Relaxed structures from a DFT study of the ligand transfer O* + SO2Cl2 → O-SO2Cl* + Cl*, which hands Cl to a top Zn atom (originally bonded to 3 O) on bare wurtzite ZnO(10-10)

They can include metastable forms and reference structures, such as a clean host or a free molecule. Learned potentials proposed many of the starting structures, and made any amorphous part.

A slab (Cl2O66SZn64), relaxed in r2SCAN+rVV10 with the first 64 atoms held:
133
Lattice="12.232 0 0 -5.4269 10.9622 0 0 0 27.5" pbc="T T F"
O 2.527 0.332 6
O 8.643 0.332 6
O 4.228 3.072 6
O 10.344 3.072 6
O -0.187 5.813 6
O 5.929 5.813 6
O 1.514 8.554 6
O 7.63 8.554 6
Zn 0.992 1.289 6.344
Zn 7.108 1.289 6.344
Zn 2.693 4.03 6.344
Zn 8.809 4.03 6.344
Zn -1.722 6.77 6.344
Zn 4.394 6.77 6.344
Zn -0.02 9.511 6.344
Zn 6.096 9.511 6.344
Zn 3.892 1.382 6.815
Zn 10.008 1.382 6.815
Zn -0.522 4.123 6.815
Zn 5.593 4.123 6.815
Zn 1.179 6.863 6.815
Zn 7.295 6.863 6.815
Zn -3.236 9.604 6.815
Zn 2.88 9.604 6.815
O 5.562 0.35 6.964
O 11.678 0.35 6.964
O 1.147 3.091 6.964
O 7.263 3.091 6.964
O 2.848 5.832 6.964
O 8.964 5.832 6.964
O -1.566 8.572 6.964
O 4.55 8.572 6.964
O 3.349 1.715 8.765
O 9.465 1.715 8.765
O -1.066 4.455 8.765
O 5.05 4.455 8.765
O 0.635 7.196 8.765
O 6.751 7.196 8.765
O -3.779 9.936 8.765
O 2.336 9.936 8.765
Zn 6.102 0.01 8.878
Zn 12.218 0.01 8.878
Zn 1.687 2.75 8.878
Zn 7.803 2.75 8.878
Zn 3.389 5.491 8.878
Zn 9.505 5.491 8.878
Zn -1.026 8.231 8.878
Zn 5.09 8.231 8.878
Zn 3.021 0.02 9.675
Zn 9.136 0.02 9.675
Zn 4.722 2.76 9.675
Zn 10.838 2.76 9.675
Zn 0.307 5.501 9.675
Zn 6.423 5.501 9.675
Zn 2.008 8.242 9.675
Zn 8.124 8.242 9.675
O 0.285 1.722 9.758
O 6.401 1.722 9.758
O 1.986 4.463 9.758
O 8.102 4.463 9.758
O -2.428 7.203 9.758
O 3.688 7.203 9.758
O -0.727 9.944 9.758
O 5.389 9.944 9.758
O 8.604 0.343 11.563
O 2.488 0.356 11.555
Zn 0.808 1.397 11.643
Zn 6.93 1.389 11.645
O 4.193 3.089 11.557
O 10.314 3.096 11.563
Zn 2.513 4.13 11.641
Zn 8.634 4.135 11.645
O -0.22 5.833 11.556
O 5.896 5.831 11.557
Zn -1.896 6.867 11.638
Zn 4.218 6.877 11.64
O 1.479 8.569 11.556
O 7.588 8.572 11.555
Zn -0.191 9.614 11.638
Zn 5.911 9.617 11.643
Zn 3.895 1.377 12.434
Zn 10.003 1.382 12.436
Zn 5.594 4.119 12.434
Zn 7.297 6.859 12.434
Zn -3.243 9.604 12.424
Zn -0.518 4.132 12.456
O 2.851 5.823 12.543
Zn 1.187 6.855 12.451
O -1.579 8.573 12.539
Zn 2.871 9.591 12.456
O 5.556 0.342 12.564
O 11.668 0.349 12.554
O 1.14 3.088 12.555
O 7.26 3.086 12.557
O 8.963 5.83 12.564
O 4.543 8.57 12.555
O 3.348 1.715 14.346
O 5.05 4.457 14.344
O 0.644 7.192 14.333
O 6.752 7.199 14.346
O -3.78 9.939 14.338
O 9.467 1.715 14.354
O -1.056 4.462 14.366
O 2.337 9.927 14.366
Zn 6.098 0 14.515
Zn 12.21 0.013 14.499
Zn 1.68 2.762 14.5
Zn 7.798 2.751 14.508
Zn 3.372 5.499 14.488
Zn 9.509 5.495 14.516
Zn -1.02 8.226 14.456
Zn 5.074 8.23 14.5
Zn -3.929 8.133 14.943
Zn -2.228 10.873 14.944
Zn -1.213 2.655 14.962
Zn 4.896 2.655 14.956
Zn 6.596 5.394 14.956
Zn 3.886 10.869 14.962
Zn 0.466 5.414 15.072
Zn 2.158 8.141 15.073
O 0.321 1.698 15.326
O 6.428 1.699 15.328
O 2.027 4.44 15.323
O 8.134 4.446 15.327
O -2.388 7.198 15.33
O 3.724 7.174 15.323
O -0.706 9.907 15.33
O 5.424 9.919 15.326
O -0.033 6.152 17.173
O 1.277 8.265 17.171
S 0.362 7.371 17.807
Cl -1.272 8.384 18.328
Cl 1.147 6.886 19.597

A slab (Cl2O66SZn64), relaxed in r2SCAN+rVV10 with the first 64 atoms held:
133
Lattice="12.232 0 0 -5.4269 10.9622 0 0 0 27.5" pbc="T T F"
O 2.527 0.332 6
O 8.643 0.332 6
O 4.228 3.072 6
O 10.344 3.072 6
O -0.187 5.813 6
O 5.929 5.813 6
O 1.514 8.554 6
O 7.63 8.554 6
Zn 0.992 1.289 6.344
Zn 7.108 1.289 6.344
Zn 2.693 4.03 6.344
Zn 8.809 4.03 6.344
Zn -1.722 6.77 6.344
Zn 4.394 6.77 6.344
Zn -0.02 9.511 6.344
Zn 6.096 9.511 6.344
Zn 3.892 1.382 6.815
Zn 10.008 1.382 6.815
Zn -0.522 4.123 6.815
Zn 5.593 4.123 6.815
Zn 1.179 6.863 6.815
Zn 7.295 6.863 6.815
Zn -3.236 9.604 6.815
Zn 2.88 9.604 6.815
O 5.562 0.35 6.964
O 11.678 0.35 6.964
O 1.147 3.091 6.964
O 7.263 3.091 6.964
O 2.848 5.832 6.964
O 8.964 5.832 6.964
O -1.566 8.572 6.964
O 4.55 8.572 6.964
O 3.349 1.715 8.765
O 9.465 1.715 8.765
O -1.066 4.455 8.765
O 5.05 4.455 8.765
O 0.635 7.196 8.765
O 6.751 7.196 8.765
O -3.779 9.936 8.765
O 2.336 9.936 8.765
Zn 6.102 0.01 8.878
Zn 12.218 0.01 8.878
Zn 1.687 2.75 8.878
Zn 7.803 2.75 8.878
Zn 3.389 5.491 8.878
Zn 9.505 5.491 8.878
Zn -1.026 8.231 8.878
Zn 5.09 8.231 8.878
Zn 3.021 0.02 9.675
Zn 9.136 0.02 9.675
Zn 4.722 2.76 9.675
Zn 10.838 2.76 9.675
Zn 0.307 5.501 9.675
Zn 6.423 5.501 9.675
Zn 2.008 8.242 9.675
Zn 8.124 8.242 9.675
O 0.285 1.722 9.758
O 6.401 1.722 9.758
O 1.986 4.463 9.758
O 8.102 4.463 9.758
O -2.428 7.203 9.758
O 3.688 7.203 9.758
O -0.727 9.944 9.758
O 5.389 9.944 9.758
O 2.49 0.349 11.557
O 8.609 0.352 11.561
Zn 0.812 1.392 11.641
Zn 6.928 1.389 11.642
O 4.193 3.085 11.558
O 10.32 3.099 11.566
Zn 2.514 4.13 11.641
Zn 8.638 4.126 11.634
O -0.224 5.831 11.554
O 5.893 5.832 11.557
Zn -1.892 6.876 11.637
Zn 4.214 6.877 11.641
O 1.479 8.565 11.56
O 7.594 8.576 11.557
Zn -0.195 9.609 11.643
Zn 5.916 9.618 11.642
Zn 3.891 1.374 12.44
Zn 10.012 1.384 12.438
Zn 5.59 4.119 12.434
Zn 7.29 6.866 12.431
Zn -3.234 9.601 12.438
Zn 2.877 9.598 12.439
O 1.144 3.082 12.549
Zn -0.507 4.133 12.466
O 2.849 5.824 12.544
O 8.953 5.829 12.541
Zn 1.177 6.846 12.455
O 5.557 0.343 12.558
O 11.672 0.347 12.557
O 7.259 3.089 12.552
O -1.573 8.567 12.559
O 4.546 8.57 12.554
O 3.343 1.709 14.35
O 5.047 4.453 14.346
O 0.646 7.186 14.346
O 9.47 1.721 14.356
O -1.052 4.471 14.367
O 6.761 7.196 14.35
O -3.776 9.937 14.352
O 2.343 9.937 14.355
Zn 6.099 0.006 14.509
Zn 12.217 0.015 14.504
Zn 7.792 2.739 14.488
Zn 1.675 2.762 14.498
Zn 3.363 5.489 14.494
Zn 9.502 5.49 14.452
Zn -1.014 8.221 14.503
Zn 5.087 8.232 14.5
Zn -1.211 2.666 14.966
Zn 4.885 2.651 14.965
Zn 6.583 5.396 14.957
Zn -3.924 8.137 14.966
Zn 2.184 8.126 14.968
Zn -2.225 10.87 14.971
Zn 3.894 10.874 14.962
Zn 0.448 5.429 15.156
O 0.316 1.702 15.326
O 6.427 1.704 15.325
O 2.017 4.437 15.313
O 8.128 4.44 15.314
O -2.395 7.17 15.318
O 3.727 7.177 15.316
O -0.692 9.914 15.327
O 5.428 9.92 15.323
O -0.036 6.139 17.149
Cl 9.696 4.922 17.499
S -1.077 6.143 18.142
O -1.634 7.359 18.606
Cl -0.321 5.135 19.733

A slab (Cl2O66SZn64), relaxed in r2SCAN+rVV10 with the first 64 atoms held:
133
Lattice="12.232 0 0 -5.4269 10.9622 0 0 0 27.5" pbc="T T F"
O 2.527 0.332 6
O 8.643 0.332 6
O 4.228 3.072 6
O 10.344 3.072 6
O -0.187 5.813 6
O 5.929 5.813 6
O 1.514 8.554 6
O 7.63 8.554 6
Zn 0.992 1.289 6.344
Zn 7.108 1.289 6.344
Zn 2.693 4.03 6.344
Zn 8.809 4.03 6.344
Zn -1.722 6.77 6.344
Zn 4.394 6.77 6.344
Zn -0.02 9.511 6.344
Zn 6.096 9.511 6.344
Zn 3.892 1.382 6.815
Zn 10.008 1.382 6.815
Zn -0.522 4.123 6.815
Zn 5.593 4.123 6.815
Zn 1.179 6.863 6.815
Zn 7.295 6.863 6.815
Zn -3.236 9.604 6.815
Zn 2.88 9.604 6.815
O 5.562 0.35 6.964
O 11.678 0.35 6.964
O 1.147 3.091 6.964
O 7.263 3.091 6.964
O 2.848 5.832 6.964
O 8.964 5.832 6.964
O -1.566 8.572 6.964
O 4.55 8.572 6.964
O 3.349 1.715 8.765
O 9.465 1.715 8.765
O -1.066 4.455 8.765
O 5.05 4.455 8.765
O 0.635 7.196 8.765
O 6.751 7.196 8.765
O -3.779 9.936 8.765
O 2.336 9.936 8.765
Zn 6.102 0.01 8.878
Zn 12.218 0.01 8.878
Zn 1.687 2.75 8.878
Zn 7.803 2.75 8.878
Zn 3.389 5.491 8.878
Zn 9.505 5.491 8.878
Zn -1.026 8.231 8.878
Zn 5.09 8.231 8.878
Zn 3.021 0.02 9.675
Zn 9.136 0.02 9.675
Zn 4.722 2.76 9.675
Zn 10.838 2.76 9.675
Zn 0.307 5.501 9.675
Zn 6.423 5.501 9.675
Zn 2.008 8.242 9.675
Zn 8.124 8.242 9.675
O 0.285 1.722 9.758
O 6.401 1.722 9.758
O 1.986 4.463 9.758
O 8.102 4.463 9.758
O -2.428 7.203 9.758
O 3.688 7.203 9.758
O -0.727 9.944 9.758
O 5.389 9.944 9.758
O 2.49 0.35 11.556
O 8.608 0.352 11.561
Zn 0.811 1.392 11.64
Zn 6.927 1.39 11.644
O 4.194 3.087 11.557
O 10.321 3.098 11.566
Zn 2.515 4.131 11.642
Zn 8.638 4.125 11.635
O -0.223 5.832 11.555
O 5.892 5.831 11.556
Zn -1.893 6.875 11.639
Zn 4.214 6.877 11.64
O 1.479 8.563 11.561
O 7.594 8.575 11.557
Zn -0.193 9.609 11.641
Zn 5.915 9.617 11.642
Zn 3.893 1.375 12.437
Zn 10.01 1.385 12.439
Zn 5.592 4.119 12.434
Zn 7.291 6.861 12.428
Zn -3.233 9.601 12.433
Zn 2.875 9.598 12.44
O 1.143 3.081 12.545
Zn -0.507 4.133 12.468
O 2.849 5.826 12.543
O 8.954 5.827 12.542
Zn 1.176 6.845 12.459
O 5.558 0.342 12.561
O 11.67 0.347 12.555
O 7.261 3.088 12.556
O -1.571 8.569 12.556
O 4.544 8.571 12.553
O 3.346 1.708 14.346
O 5.052 4.455 14.345
O 6.756 7.193 14.345
O -3.776 9.94 14.346
O 9.468 1.72 14.358
O -1.048 4.469 14.371
O 0.645 7.184 14.354
O 2.34 9.936 14.357
Zn 6.096 0.005 14.513
Zn 12.214 0.014 14.501
Zn 7.793 2.743 14.498
Zn 1.675 2.758 14.492
Zn 3.369 5.491 14.492
Zn 9.506 5.485 14.459
Zn -1.012 8.224 14.498
Zn 5.085 8.232 14.498
Zn -3.93 8.138 14.947
Zn -1.211 2.663 14.967
Zn 4.884 2.654 14.965
Zn 6.589 5.395 14.959
Zn 2.184 8.125 14.97
Zn -2.224 10.87 14.963
Zn 3.892 10.873 14.964
Zn 0.454 5.423 15.162
O 0.318 1.7 15.324
O 6.424 1.704 15.325
O 2.025 4.432 15.301
O 8.133 4.442 15.327
O -2.399 7.177 15.301
O 3.728 7.177 15.317
O -0.696 9.913 15.34
O 5.427 9.919 15.321
O 0.067 6.013 17.205
Cl 9.725 4.985 17.549
S -0.912 5.983 18.259
Cl -1.619 7.857 18.447
O -0.556 5.501 19.544

A slab (Cl2O66SZn64), relaxed in r2SCAN+rVV10 with the first 64 atoms held:
133
Lattice="12.232 0 0 -5.4269 10.9622 0 0 0 27.5" pbc="T T F"
O 2.527 0.332 6
O 8.643 0.332 6
O 4.228 3.072 6
O 10.344 3.072 6
O -0.187 5.813 6
O 5.929 5.813 6
O 1.514 8.554 6
O 7.63 8.554 6
Zn 0.992 1.289 6.344
Zn 7.108 1.289 6.344
Zn 2.693 4.03 6.344
Zn 8.809 4.03 6.344
Zn -1.722 6.77 6.344
Zn 4.394 6.77 6.344
Zn -0.02 9.511 6.344
Zn 6.096 9.511 6.344
Zn 3.892 1.382 6.815
Zn 10.008 1.382 6.815
Zn -0.522 4.123 6.815
Zn 5.593 4.123 6.815
Zn 1.179 6.863 6.815
Zn 7.295 6.863 6.815
Zn -3.236 9.604 6.815
Zn 2.88 9.604 6.815
O 5.562 0.35 6.964
O 11.678 0.35 6.964
O 1.147 3.091 6.964
O 7.263 3.091 6.964
O 2.848 5.832 6.964
O 8.964 5.832 6.964
O -1.566 8.572 6.964
O 4.55 8.572 6.964
O 3.349 1.715 8.765
O 9.465 1.715 8.765
O -1.066 4.455 8.765
O 5.05 4.455 8.765
O 0.635 7.196 8.765
O 6.751 7.196 8.765
O -3.779 9.936 8.765
O 2.336 9.936 8.765
Zn 6.102 0.01 8.878
Zn 12.218 0.01 8.878
Zn 1.687 2.75 8.878
Zn 7.803 2.75 8.878
Zn 3.389 5.491 8.878
Zn 9.505 5.491 8.878
Zn -1.026 8.231 8.878
Zn 5.09 8.231 8.878
Zn 3.021 0.02 9.675
Zn 9.136 0.02 9.675
Zn 4.722 2.76 9.675
Zn 10.838 2.76 9.675
Zn 0.307 5.501 9.675
Zn 6.423 5.501 9.675
Zn 2.008 8.242 9.675
Zn 8.124 8.242 9.675
O 0.285 1.722 9.758
O 6.401 1.722 9.758
O 1.986 4.463 9.758
O 8.102 4.463 9.758
O -2.428 7.203 9.758
O 3.688 7.203 9.758
O -0.727 9.944 9.758
O 5.389 9.944 9.758
O 5.877 5.826 11.542
O 7.622 8.562 11.549
O 2.522 0.306 11.598
O 8.597 0.384 11.552
Zn 0.851 1.365 11.637
Zn 6.916 1.415 11.635
O 4.234 3.1 11.602
O 10.328 3.079 11.551
Zn 2.527 4.104 11.621
Zn 8.661 4.103 11.605
O -0.228 5.802 11.577
Zn -1.888 6.879 11.632
Zn 4.219 6.879 11.627
O 1.453 8.571 11.555
Zn -0.223 9.632 11.65
Zn 5.957 9.603 11.615
Zn 10.066 1.353 12.423
Zn 7.304 6.835 12.429
Zn 1.148 6.869 12.45
Zn 2.826 9.642 12.425
O 11.712 0.318 12.547
Zn 3.898 1.38 12.482
O 1.164 3.068 12.549
O 7.244 3.14 12.55
Zn -0.513 4.077 12.484
O 2.825 5.826 12.509
O 8.968 5.785 12.531
O 4.494 8.616 12.46
O 5.58 0.354 12.578
Zn 5.581 4.196 12.551
O -1.559 8.555 12.566
Zn -3.26 9.556 12.554
O 6.724 7.222 14.208
O 9.457 1.737 14.265
Zn 7.759 2.646 14.35
Zn 5.145 8.386 14.316
O 3.364 1.721 14.403
O -1.105 4.419 14.38
Zn 3.308 5.394 14.386
Zn -2.648 5.613 14.373
O 0.687 7.201 14.399
O 2.34 9.881 14.377
Zn 12.223 0.015 14.521
Zn 1.656 2.73 14.509
O 5.109 4.5 14.498
Zn -1.025 8.258 14.524
O -3.814 9.856 14.462
Zn 0.67 10.95 14.535
Zn 0.419 5.391 14.996
Zn 2.319 8.053 14.961
Zn -2.293 10.862 15.011
Zn 3.834 10.939 14.973
Zn 4.895 2.677 15.055
Zn -1.31 2.646 15.24
O 3.91 7.082 15.187
O 0.29 1.709 15.315
O 6.456 1.71 15.324
O 1.976 4.441 15.313
O -2.438 7.231 15.258
Zn 8.102 8.072 15.329
O -0.717 9.949 15.34
O 5.365 9.975 15.302
Zn 5.787 6.044 15.48
O 8.333 4.349 15.586
O 9.664 2.776 16.878
S 8.706 3.879 16.976
Cl 6.824 7.116 17.171
Cl -2.403 5.385 17.743
O 7.58 3.685 17.815

A slab (Cl2O66SZn64), relaxed in r2SCAN+rVV10 with the first 64 atoms held:
133
Lattice="12.232 0 0 -5.4269 10.9622 0 0 0 27.5" pbc="T T F"
O 2.527 0.332 6
O 8.643 0.332 6
O 4.228 3.072 6
O 10.344 3.072 6
O -0.187 5.813 6
O 5.929 5.813 6
O 1.514 8.554 6
O 7.63 8.554 6
Zn 0.992 1.289 6.344
Zn 7.108 1.289 6.344
Zn 2.693 4.03 6.344
Zn 8.809 4.03 6.344
Zn -1.722 6.77 6.344
Zn 4.394 6.77 6.344
Zn -0.02 9.511 6.344
Zn 6.096 9.511 6.344
Zn 3.892 1.382 6.815
Zn 10.008 1.382 6.815
Zn -0.522 4.123 6.815
Zn 5.593 4.123 6.815
Zn 1.179 6.863 6.815
Zn 7.295 6.863 6.815
Zn -3.236 9.604 6.815
Zn 2.88 9.604 6.815
O 5.562 0.35 6.964
O 11.678 0.35 6.964
O 1.147 3.091 6.964
O 7.263 3.091 6.964
O 2.848 5.832 6.964
O 8.964 5.832 6.964
O -1.566 8.572 6.964
O 4.55 8.572 6.964
O 3.349 1.715 8.765
O 9.465 1.715 8.765
O -1.066 4.455 8.765
O 5.05 4.455 8.765
O 0.635 7.196 8.765
O 6.751 7.196 8.765
O -3.779 9.936 8.765
O 2.336 9.936 8.765
Zn 6.102 0.01 8.878
Zn 12.218 0.01 8.878
Zn 1.687 2.75 8.878
Zn 7.803 2.75 8.878
Zn 3.389 5.491 8.878
Zn 9.505 5.491 8.878
Zn -1.026 8.231 8.878
Zn 5.09 8.231 8.878
Zn 3.021 0.02 9.675
Zn 9.136 0.02 9.675
Zn 4.722 2.76 9.675
Zn 10.838 2.76 9.675
Zn 0.307 5.501 9.675
Zn 6.423 5.501 9.675
Zn 2.008 8.242 9.675
Zn 8.124 8.242 9.675
O 0.285 1.722 9.758
O 6.401 1.722 9.758
O 1.986 4.463 9.758
O 8.102 4.463 9.758
O -2.428 7.203 9.758
O 3.688 7.203 9.758
O -0.727 9.944 9.758
O 5.389 9.944 9.758
O 2.516 0.344 11.547
O 7.578 8.565 11.542
O 8.582 0.35 11.555
Zn 0.852 1.387 11.615
Zn 6.904 1.409 11.65
O 4.221 3.044 11.599
O 10.3 3.126 11.554
Zn 2.55 4.104 11.637
Zn 8.619 4.16 11.639
O -0.205 5.819 11.553
O 5.937 5.842 11.603
Zn -1.875 6.838 11.606
Zn 4.229 6.844 11.62
O 1.476 8.545 11.577
Zn -0.182 9.624 11.626
Zn 5.92 9.619 11.627
Zn 9.957 1.42 12.422
Zn -0.47 4.098 12.432
Zn -3.231 9.58 12.426
O 11.625 0.394 12.46
Zn 5.599 4.118 12.476
O 2.864 5.808 12.547
Zn 1.189 6.82 12.48
O -1.566 8.529 12.514
O 4.526 8.567 12.508
Zn 2.85 9.611 12.451
O 5.571 0.332 12.572
Zn 3.869 1.331 12.557
O 1.177 3.062 12.553
O 7.281 3.094 12.574
O 8.951 5.876 12.568
Zn 7.29 6.934 12.552
O -3.797 9.963 14.21
Zn 0.049 0.162 14.313
O -1.074 4.48 14.283
Zn -0.945 8.374 14.346
O 9.471 1.66 14.376
O 5.061 4.458 14.395
Zn 9.462 5.4 14.387
O 0.593 7.166 14.375
Zn 5.008 8.138 14.383
O 2.392 9.942 14.399
Zn 6.107 0.036 14.536
O 3.317 1.623 14.466
Zn 1.699 2.746 14.523
Zn 7.8 2.727 14.527
Zn 3.358 5.473 14.502
O 6.81 7.244 14.498
Zn 4.836 2.637 15.008
Zn -1.265 2.714 14.972
Zn 6.588 5.418 15.041
Zn 2.121 8.133 14.998
Zn 4.021 10.796 14.963
Zn 0.409 5.383 15.222
O 5.613 9.824 15.184
O 6.414 1.731 15.339
O 0.264 1.75 15.304
O 2.002 4.441 15.313
O 8.143 4.446 15.323
O 3.678 7.182 15.311
O -0.724 9.963 15.272
Zn -2.417 10.8 15.348
Zn 7.487 8.79 15.477
O -2.221 7.099 15.563
O -0.805 5.632 16.889
S -1.635 6.836 16.935
Cl -3.725 9.869 17.174
O -1.057 7.982 17.536
Cl 8.97 6.288 18.017

A slab (Cl2O66SZn64), relaxed in r2SCAN+rVV10 with the first 64 atoms held:
133
Lattice="12.232 0 0 -5.4269 10.9622 0 0 0 27.5" pbc="T T F"
O 2.527 0.332 6
O 8.643 0.332 6
O 4.228 3.072 6
O 10.344 3.072 6
O -0.187 5.813 6
O 5.929 5.813 6
O 1.514 8.554 6
O 7.63 8.554 6
Zn 0.992 1.289 6.344
Zn 7.108 1.289 6.344
Zn 2.693 4.03 6.344
Zn 8.809 4.03 6.344
Zn -1.722 6.77 6.344
Zn 4.394 6.77 6.344
Zn -0.02 9.511 6.344
Zn 6.096 9.511 6.344
Zn 3.892 1.382 6.815
Zn 10.008 1.382 6.815
Zn -0.522 4.123 6.815
Zn 5.593 4.123 6.815
Zn 1.179 6.863 6.815
Zn 7.295 6.863 6.815
Zn -3.236 9.604 6.815
Zn 2.88 9.604 6.815
O 5.562 0.35 6.964
O 11.678 0.35 6.964
O 1.147 3.091 6.964
O 7.263 3.091 6.964
O 2.848 5.832 6.964
O 8.964 5.832 6.964
O -1.566 8.572 6.964
O 4.55 8.572 6.964
O 3.349 1.715 8.765
O 9.465 1.715 8.765
O -1.066 4.455 8.765
O 5.05 4.455 8.765
O 0.635 7.196 8.765
O 6.751 7.196 8.765
O -3.779 9.936 8.765
O 2.336 9.936 8.765
Zn 6.102 0.01 8.878
Zn 12.218 0.01 8.878
Zn 1.687 2.75 8.878
Zn 7.803 2.75 8.878
Zn 3.389 5.491 8.878
Zn 9.505 5.491 8.878
Zn -1.026 8.231 8.878
Zn 5.09 8.231 8.878
Zn 3.021 0.02 9.675
Zn 9.136 0.02 9.675
Zn 4.722 2.76 9.675
Zn 10.838 2.76 9.675
Zn 0.307 5.501 9.675
Zn 6.423 5.501 9.675
Zn 2.008 8.242 9.675
Zn 8.124 8.242 9.675
O 0.285 1.722 9.758
O 6.401 1.722 9.758
O 1.986 4.463 9.758
O 8.102 4.463 9.758
O -2.428 7.203 9.758
O 3.688 7.203 9.758
O -0.727 9.944 9.758
O 5.389 9.944 9.758
O 2.509 0.346 11.545
O 7.586 8.594 11.542
O 8.636 0.359 11.579
Zn 0.834 1.348 11.616
Zn 6.933 1.363 11.617
O 4.172 3.046 11.597
O 10.293 3.096 11.552
Zn 2.512 4.118 11.633
Zn 8.621 4.14 11.622
O -0.19 5.809 11.56
O 5.902 5.845 11.584
Zn -1.857 6.868 11.607
Zn 4.21 6.873 11.646
O 1.521 8.567 11.572
Zn -0.162 9.614 11.639
Zn 5.916 9.627 11.637
Zn 5.547 4.135 12.445
O 8.915 5.87 12.445
Zn -3.177 9.564 12.428
Zn 3.873 1.319 12.536
Zn 10.003 1.43 12.509
O 7.222 3.095 12.489
Zn -0.538 4.097 12.454
Zn 1.191 6.856 12.465
Zn 7.263 6.941 12.505
O -1.518 8.54 12.519
Zn 2.914 9.606 12.47
O 5.571 0.349 12.554
O 11.657 0.383 12.564
O 1.126 3.045 12.559
O 2.859 5.795 12.573
O 4.577 8.553 12.577
O -3.768 9.964 14.214
O -1.092 4.557 14.277
Zn -2.722 5.733 14.299
O 9.445 1.75 14.406
Zn 7.655 2.657 14.353
Zn 1.753 2.803 14.389
O 5.129 4.44 14.42
O 0.647 7.214 14.364
O 2.348 9.966 14.37
Zn 6.769 10.791 14.378
Zn 6.068 0.009 14.511
O 3.28 1.626 14.464
Zn 3.414 5.474 14.53
O 6.867 7.185 14.481
Zn 5.133 8.156 14.529
Zn -1.04 8.279 14.498
Zn 4.8 2.629 15.031
Zn 6.739 5.345 14.983
Zn 0.446 5.415 14.994
Zn 2.19 8.158 14.976
Zn 3.885 10.912 15.014
O 8.34 4.338 15.182
O 6.378 1.714 15.346
Zn 10.091 3.318 15.334
O 1.99 4.43 15.302
O -2.413 7.248 15.308
O 3.714 7.172 15.323
O 5.398 9.895 15.284
O -0.714 9.955 15.291
Zn -3.953 8.338 15.381
Zn -2.388 10.8 15.386
O 0.297 1.665 15.532
S 0.04 2.14 16.933
O -0.886 3.288 16.883
Cl -3.617 9.842 17.157
O 1.205 2.314 17.719
Cl 11.126 0.698 17.78

A slab (Cl2O66SZn64), relaxed in r2SCAN+rVV10 with the first 64 atoms held:
133
Lattice="12.232 0 0 -5.4269 10.9622 0 0 0 27.5" pbc="T T F"
O 2.527 0.332 6
O 8.643 0.332 6
O 4.228 3.072 6
O 10.344 3.072 6
O -0.187 5.813 6
O 5.929 5.813 6
O 1.514 8.554 6
O 7.63 8.554 6
Zn 0.992 1.289 6.344
Zn 7.108 1.289 6.344
Zn 2.693 4.03 6.344
Zn 8.809 4.03 6.344
Zn -1.722 6.77 6.344
Zn 4.394 6.77 6.344
Zn -0.02 9.511 6.344
Zn 6.096 9.511 6.344
Zn 3.892 1.382 6.815
Zn 10.008 1.382 6.815
Zn -0.522 4.123 6.815
Zn 5.593 4.123 6.815
Zn 1.179 6.863 6.815
Zn 7.295 6.863 6.815
Zn -3.236 9.604 6.815
Zn 2.88 9.604 6.815
O 5.562 0.35 6.964
O 11.678 0.35 6.964
O 1.147 3.091 6.964
O 7.263 3.091 6.964
O 2.848 5.832 6.964
O 8.964 5.832 6.964
O -1.566 8.572 6.964
O 4.55 8.572 6.964
O 3.349 1.715 8.765
O 9.465 1.715 8.765
O -1.066 4.455 8.765
O 5.05 4.455 8.765
O 0.635 7.196 8.765
O 6.751 7.196 8.765
O -3.779 9.936 8.765
O 2.336 9.936 8.765
Zn 6.102 0.01 8.878
Zn 12.218 0.01 8.878
Zn 1.687 2.75 8.878
Zn 7.803 2.75 8.878
Zn 3.389 5.491 8.878
Zn 9.505 5.491 8.878
Zn -1.026 8.231 8.878
Zn 5.09 8.231 8.878
Zn 3.021 0.02 9.675
Zn 9.136 0.02 9.675
Zn 4.722 2.76 9.675
Zn 10.838 2.76 9.675
Zn 0.307 5.501 9.675
Zn 6.423 5.501 9.675
Zn 2.008 8.242 9.675
Zn 8.124 8.242 9.675
O 0.285 1.722 9.758
O 6.401 1.722 9.758
O 1.986 4.463 9.758
O 8.102 4.463 9.758
O -2.428 7.203 9.758
O 3.688 7.203 9.758
O -0.727 9.944 9.758
O 5.389 9.944 9.758
O 5.91 5.812 11.547
O 7.595 8.591 11.542
O 2.502 0.307 11.602
O 8.596 0.373 11.554
Zn 0.847 1.393 11.62
Zn 6.904 1.408 11.65
O 4.247 3.087 11.598
O 10.331 3.107 11.576
Zn 2.557 4.115 11.638
Zn 8.629 4.115 11.627
O -0.202 5.821 11.552
Zn 4.238 6.842 11.615
Zn -1.857 6.868 11.606
O 1.444 8.564 11.553
Zn -0.227 9.613 11.639
Zn 5.915 9.61 11.627
Zn 1.222 6.822 12.433
Zn 7.315 6.864 12.426
Zn 2.82 9.629 12.422
O 11.666 0.364 12.507
Zn 3.896 1.375 12.476
Zn 9.986 1.401 12.45
O 1.168 3.077 12.546
Zn -0.482 4.128 12.479
O 8.996 5.84 12.513
O 4.482 8.59 12.46
O 5.561 0.323 12.573
O 7.277 3.081 12.57
Zn 5.626 4.162 12.557
O 2.882 5.807 12.552
O -1.618 8.554 12.569
Zn -3.304 9.573 12.553
O 6.722 7.204 14.21
Zn 9.409 5.355 14.346
O 0.613 7.194 14.283
Zn 4.978 8.105 14.314
Zn 0.033 0.123 14.384
O 3.354 1.706 14.396
O 9.484 1.665 14.397
O -1.058 4.51 14.373
Zn -0.963 8.305 14.386
O 2.389 9.957 14.375
Zn 6.12 0.022 14.527
Zn 7.78 2.732 14.536
Zn 1.689 2.781 14.503
O 5.119 4.527 14.466
Zn 3.394 5.479 14.523
O -3.794 9.868 14.498
Zn -1.25 2.713 14.996
Zn 4.886 2.717 15.009
Zn 2.111 8.15 14.971
Zn 4.017 10.788 14.96
Zn -2.253 10.873 15.04
Zn 0.458 5.463 15.222
O 5.595 9.794 15.183
O 0.295 1.741 15.31
O 6.398 1.705 15.34
O 8.083 4.45 15.271
O 2.01 4.455 15.313
Zn 6.582 5.596 15.347
O 3.653 7.206 15.305
O -0.693 9.911 15.324
Zn 7.352 8.574 15.477
O -2.246 7.061 15.563
O -0.305 6.434 16.887
S -1.751 6.649 16.934
Cl 6.835 7.181 17.173
O -2.526 5.626 17.535
Cl -1.974 8.35 18.017
